Relaxed structures from a DFT study of B at the Σ13 (510)[001] symmetric tilt grain boundary in bcc Mo

They can include metastable forms and reference structures, such as a clean host or a free molecule. Learned potentials proposed many of the starting structures, and made any amorphous part.

A bicrystal and its third vector (BMo126), relaxed in r2SCAN:
127
Lattice="4.7262 8.0329 0.0004 -4.7262 8.0329 -0.0004 0.0023 0 26.4597" pbc="T T T"
Mo -3.15 6.819 0
Mo 0.002 6.822 0
Mo 3.154 6.819 0
Mo -3.149 9.968 0
Mo 0.002 9.97 0
Mo 3.152 9.968 0
Mo 0.002 3.773 1.271
Mo -1.573 11.807 1.27
Mo 1.577 11.807 1.27
Mo 0.002 0.572 1.607
Mo -1.573 8.607 1.608
Mo 1.577 8.607 1.608
Mo -1.573 5.625 2.194
Mo 1.577 5.625 2.195
Mo 0.002 13.657 2.201
Mo -3.149 10.486 2.98
Mo 0.002 10.485 2.98
Mo 3.152 10.486 2.98
Mo -3.149 7.406 3.46
Mo 0.002 7.405 3.462
Mo 3.153 7.406 3.46
Mo 0.002 4.343 4.176
Mo -1.573 12.376 4.175
Mo 1.577 12.376 4.175
Mo 0.002 1.221 4.741
Mo -1.573 9.255 4.745
Mo 1.577 9.255 4.745
Mo -1.573 6.179 5.333
Mo 1.577 6.179 5.334
Mo 0.002 14.211 5.337
Mo -1.573 3.081 5.992
Mo 1.577 3.081 5.993
Mo 0.002 11.115 5.996
Mo -3.148 8.028 6.602
Mo 0.002 8.028 6.603
Mo 3.152 8.028 6.602
Mo 0.002 4.942 7.211
Mo -1.573 12.976 7.212
Mo 1.576 12.976 7.212
Mo 0.002 1.84 7.854
Mo -1.573 9.878 7.869
Mo 1.577 9.879 7.869
Mo -1.574 6.802 8.459
Mo 1.578 6.802 8.459
Mo 0.002 14.835 8.463
Mo -1.579 3.683 9.025
Mo 1.582 3.683 9.025
Mo 0.002 11.717 9.033
Mo -3.14 8.645 9.743
Mo 0.002 8.645 9.749
Mo 3.144 8.645 9.744
Mo -3.157 5.579 10.233
Mo 0.002 5.568 10.228
Mo 3.161 5.579 10.232
Mo 0.002 2.398 10.947
Mo -1.566 10.437 10.998
Mo 1.569 10.438 10.999
Mo -1.567 7.44 11.605
Mo 1.573 7.441 11.606
Mo 0.003 15.499 11.604
Mo -1.576 4.246 11.943
Mo 1.579 4.247 11.94
Mo -0.002 12.296 11.959
B 0.004 3.018 13.23
Mo -3.144 6.116 13.23
Mo 0.004 6.085 13.23
Mo 3.152 6.117 13.231
Mo 0.004 9.227 13.23
Mo -3.153 9.334 13.229
Mo 3.16 9.334 13.232
Mo -1.571 4.248 14.519
Mo 1.584 4.246 14.517
Mo 0.01 12.297 14.501
Mo -1.565 7.441 14.854
Mo 1.575 7.44 14.855
Mo 0.005 15.499 14.857
Mo 0.006 2.399 15.513
Mo -1.561 10.438 15.461
Mo 1.574 10.437 15.462
Mo -3.153 5.579 16.228
Mo 0.006 5.568 16.232
Mo 3.165 5.579 16.228
Mo -3.136 8.645 16.716
Mo 0.006 8.645 16.711
Mo 3.148 8.645 16.717
Mo -1.574 3.683 17.435
Mo 1.587 3.683 17.435
Mo 0.006 11.717 17.427
Mo -1.57 6.802 18.001
Mo 1.582 6.802 18.001
Mo 0.006 14.835 17.997
Mo 0.006 1.839 18.606
Mo -1.569 9.878 18.591
Mo 1.581 9.878 18.592
Mo 0.006 4.942 19.249
Mo -1.568 12.975 19.248
Mo 1.581 12.975 19.249
Mo -3.144 8.028 19.858
Mo 0.006 8.028 19.857
Mo 3.156 8.028 19.858
Mo -1.569 3.081 20.467
Mo 1.581 3.081 20.468
Mo 0.006 11.115 20.464
Mo -1.569 6.179 21.126
Mo 1.581 6.179 21.127
Mo 0.006 14.211 21.123
Mo 0.006 1.221 21.72
Mo -1.569 9.254 21.716
Mo 1.581 9.255 21.716
Mo 0.006 4.343 22.284
Mo -1.569 12.376 22.285
Mo 1.581 12.376 22.285
Mo -3.144 7.406 23
Mo 0.006 7.405 22.999
Mo 3.157 7.405 23.001
Mo -3.144 10.486 23.48
Mo 0.006 10.485 23.48
Mo 3.157 10.486 23.48
Mo -1.569 5.625 24.265
Mo 1.581 5.625 24.266
Mo 0.006 13.657 24.259
Mo 0.006 0.572 24.853
Mo -1.569 8.607 24.852
Mo 1.581 8.607 24.852
Mo 0.006 3.773 25.189
Mo -1.569 11.806 25.191
Mo 1.581 11.807 25.191

A bicrystal and its third vector (BMo42), relaxed in r2SCAN:
43
Lattice="3.1508 0 -0.0002 -1.5754 8.0329 0 -0.0017 -0.0002 26.5292" pbc="T T T"
Mo 1.576 1.938 0
Mo 0.001 6.824 0
Mo -0.001 3.776 1.269
Mo 0 0.578 1.607
Mo 1.574 5.629 2.192
Mo 1.575 2.455 2.98
Mo -0.001 7.407 3.457
Mo -0.001 4.346 4.171
Mo -0.001 1.223 4.74
Mo 1.575 6.179 5.331
Mo 1.575 3.085 5.991
Mo -0.001 8.029 6.598
Mo -0.001 4.943 7.207
Mo -0.001 1.844 7.856
Mo 1.575 6.806 8.454
Mo 1.575 3.687 9.029
Mo 1.575 0.603 9.74
Mo -0.001 5.586 10.224
Mo -0.001 2.399 10.958
Mo 1.575 7.446 11.613
Mo 1.574 4.265 11.959
Mo 1.575 1.369 13.264
B -0.001 3.069 13.265
Mo -0.001 6.121 13.265
Mo 1.574 4.264 14.571
Mo 1.574 7.446 14.917
Mo -0.001 2.398 15.573
Mo -0.001 5.586 16.306
Mo 1.574 0.603 16.79
Mo 1.574 3.686 17.502
Mo 1.574 6.805 18.076
Mo -0.001 1.844 18.674
Mo -0.001 4.943 19.323
Mo -0.001 8.029 19.933
Mo 1.574 3.085 20.539
Mo 1.574 6.179 21.199
Mo -0.001 1.223 21.79
Mo -0.001 4.346 22.359
Mo -0.002 7.407 23.074
Mo 1.574 2.455 23.55
Mo 1.574 5.628 24.339
Mo -0.002 0.578 24.923
Mo -0.001 3.775 25.262
